Relaxed surfaces of MgS4O16Na6 (C2)

Miller indices refer to the conventional cell with roughly a = 5.7 Å, b = 9.4 Å, c = 11.9 Å, beta = 87.0°. A slab's termination, or an adsorbate's site, needn't be the most stable one. Unless it was free, the lattice is the bulk crystal's, which may come from another functional.

A (101) slab (4 Mg, 24 Na, 64 O and 16 S atoms), relaxed in r2SCAN+rVV10 with the first 44 atoms held:
108
Lattice="9.4612 0 0 0 13.0436 0 0 0 25.0814" pbc="T T F"
O 6.348 1.974 10.801
O 0.826 5.394 10.823
O 6.168 8.814 10.855
S 0.32 0 11.222
Mg 6.865 0 11.222
Na 0.649 3.094 11.194
Na 4.103 3.219 11.152
S 7.141 3.183 11.203
Na 2.932 6.522 11.222
Na 6.386 6.522 11.222
S 9.414 6.522 11.222
Na 0.649 9.95 11.25
S 7.141 9.861 11.241
Na 4.103 9.824 11.292
O 6.168 4.23 11.589
O 0.826 7.649 11.621
O 6.348 11.07 11.644
O 1.17 0.917 12.009
O 8.87 12.269 12.094
O 8.02 2.859 12.331
O 8.54 6.144 12.355
O 7.946 9.426 12.397
O 3.216 4.783 12.684
O 3.81 8.065 12.726
O 3.29 11.35 12.751
O 4.139 1.94 12.988
O 5.901 0.248 13.072
O 1.618 3.139 13.438
O 5.557 6.559 13.46
O 1.438 9.979 13.492
S 2.41 4.347 13.84
Na 5.379 4.259 13.831
Na 8.834 4.384 13.789
Mg 2.135 1.165 13.859
S 5.05 1.165 13.859
Na 1.656 7.687 13.859
S 4.683 7.687 13.859
Na 7.663 7.687 13.859
S 2.41 11.026 13.878
Na 8.834 10.989 13.929
Na 5.379 11.115 13.887
O 1.438 5.395 14.226
O 5.557 8.814 14.258
O 1.618 12.234 14.281
O 3.004 2.454 7.306
O 3.996 5.722 7.407
O 3.277 9.033 7.37
O 4.197 12.615 7.756
O 1.457 0.742 8.138
O 1.364 7.738 8.193
O 5.792 10.772 8.151
O 5.627 4.111 8.288
Na 4.987 1.863 8.394
S 2.16 2.055 8.415
Na 1.927 5.37 8.415
Na 8.709 1.784 8.461
Na 5.193 8.599 8.548
S 2.356 8.807 8.466
S 4.792 5.31 8.552
O 1.09 3.075 8.668
Na 7.657 5.267 8.695
Na 8.919 8.825 8.651
O 1.562 10.085 8.736
S 5.058 11.881 8.726
Mg 2.349 12.063 8.833
O 5.742 6.411 8.956
O 6.004 12.869 9.342
O 2.96 1.872 9.657
O 3.881 5.046 9.713
O 3.099 8.461 9.715
O 4.069 11.421 9.759
O 7.971 3.586 10.044
O 8.545 6.911 10.073
O 8.04 10.196 10.126
O 8.868 0.761 10.343
O 1.173 12.111 10.463
O 5.903 2.098 14.618
O 4.137 0.404 14.739
O 3.309 4.013 14.956
O 3.814 7.297 15.008
O 3.24 10.623 15.038
O 8.799 2.787 15.323
O 7.83 5.747 15.366
O 8.612 9.162 15.369
O 7.69 12.336 15.424
O 1.273 1.339 15.74
O 1.011 7.797 16.125
Mg 7.079 2.145 16.248
O 6.292 4.124 16.346
S 0.328 2.327 16.356
Na 4.188 5.384 16.431
Na 2.927 8.941 16.386
O 5.821 11.134 16.414
Na 0.463 5.61 16.534
S 0.061 8.898 16.529
S 7.087 5.401 16.616
Na 3.979 12.424 16.62
Na 6.657 8.838 16.666
S 6.891 12.154 16.666
Na 0.257 12.346 16.688
O 0.896 10.098 16.794
O 6.188 0.423 16.943
O 1.061 3.437 16.931
O 6.095 6.47 16.889
O 8.928 1.593 17.326
O 8.008 5.176 17.711
O 8.727 8.486 17.674
O 7.734 11.755 17.776

A (001) slab (1 Mg, 6 Na, 16 O and 4 S atoms), relaxed in r2SCAN+rVV10 with the first 12 atoms held:
27
Lattice="5.5398 0 0 -2.5392 4.9236 0 0 0 25.4401" pbc="T T F"
O 4.49 1.041 10.525
O -1.705 3.382 10.462
Na 1.134 0.656 11.273
S 4.064 2.209 11.327
Na 1.551 3.792 11.404
O 2.844 1.898 12.079
O -0.354 2.529 12.27
O -2.04 4.606 13.185
O 1.176 4.178 13.725
Mg -0.58 3.149 14.246
S 2.47 4.667 14.246
O 4.85 1.117 14.766
O 0.184 1.95 7.427
O 2.574 2.537 7.423
S 1.387 2.221 8.241
Na 3.979 0.683 8.31
Na -1.185 3.738 8.268
O 1.706 1.004 9.048
O 1.08 3.383 9.127
O 2.995 3.768 15.303
O 0.142 3.376 16.121
O 1.714 0.512 17.053
Na -0.485 1.038 17.216
Na 2.345 2.691 17.198
S -0.214 4.128 17.376
O -1.147 3.263 18.12
O 1.053 4.352 18.097

A (001) slab (2 Mg, 12 Na, 32 O and 8 S atoms), relaxed in r2SCAN+rVV10 with the first 31 atoms held:
54
Lattice="5.5398 0 0 -2.5392 4.9236 0 0 0 37.7679" pbc="T T F"
O 1.079 4.533 12.192
O -1.302 4.043 12.255
O -0.019 1.556 13.567
O 2.36 2.102 13.633
Na 3.739 0.227 14.437
S 1.154 1.802 14.437
Na -1.39 3.353 14.437
O 1.44 0.593 15.24
O 0.835 2.958 15.307
O 3.577 2.958 16.618
O 4.232 0.617 16.682
Na 0.876 0.233 17.429
S 3.806 1.786 17.484
Na 1.293 3.369 17.561
O 2.587 1.475 18.235
O -0.611 2.105 18.426
O 3.242 4.183 19.341
O 0.918 3.755 19.882
Mg -0.838 2.726 20.403
S 2.212 4.244 20.403
O 4.592 0.694 20.923
O 2.738 3.356 21.464
O -0.183 2.809 22.379
O 1.843 0.256 22.57
Na 5.107 0.537 23.244
S -0.413 3.953 23.321
Na 2.164 2.345 23.376
O 0.821 4.11 24.123
O -1.56 3.619 24.187
O -0.277 1.133 25.498
O 2.102 1.679 25.565
O 1.492 4.147 7.685
O -1.631 4.154 7.712
O -0.306 1.257 8.202
S 2.693 4.705 8.345
Mg -0.072 3.194 8.394
O 2.669 4.346 9.768
O 0.033 3.237 10.424
O 2.129 0.707 10.644
Na -0.185 1.005 11.355
Na 2.451 2.822 11.404
S -0.156 4.39 11.388
S 0.891 1.397 26.369
Na 3.869 2.955 26.406
Na 0.935 4.755 26.373
O 1.171 0.207 27.207
O 0.572 2.575 27.212
O 3.943 0.216 28.624
O 3.342 2.602 28.648
Na 1.059 2.929 29.425
Na -1.856 4.805 29.422
S 3.643 1.401 29.483
O 2.446 1.111 30.297
O -0.696 1.675 30.299
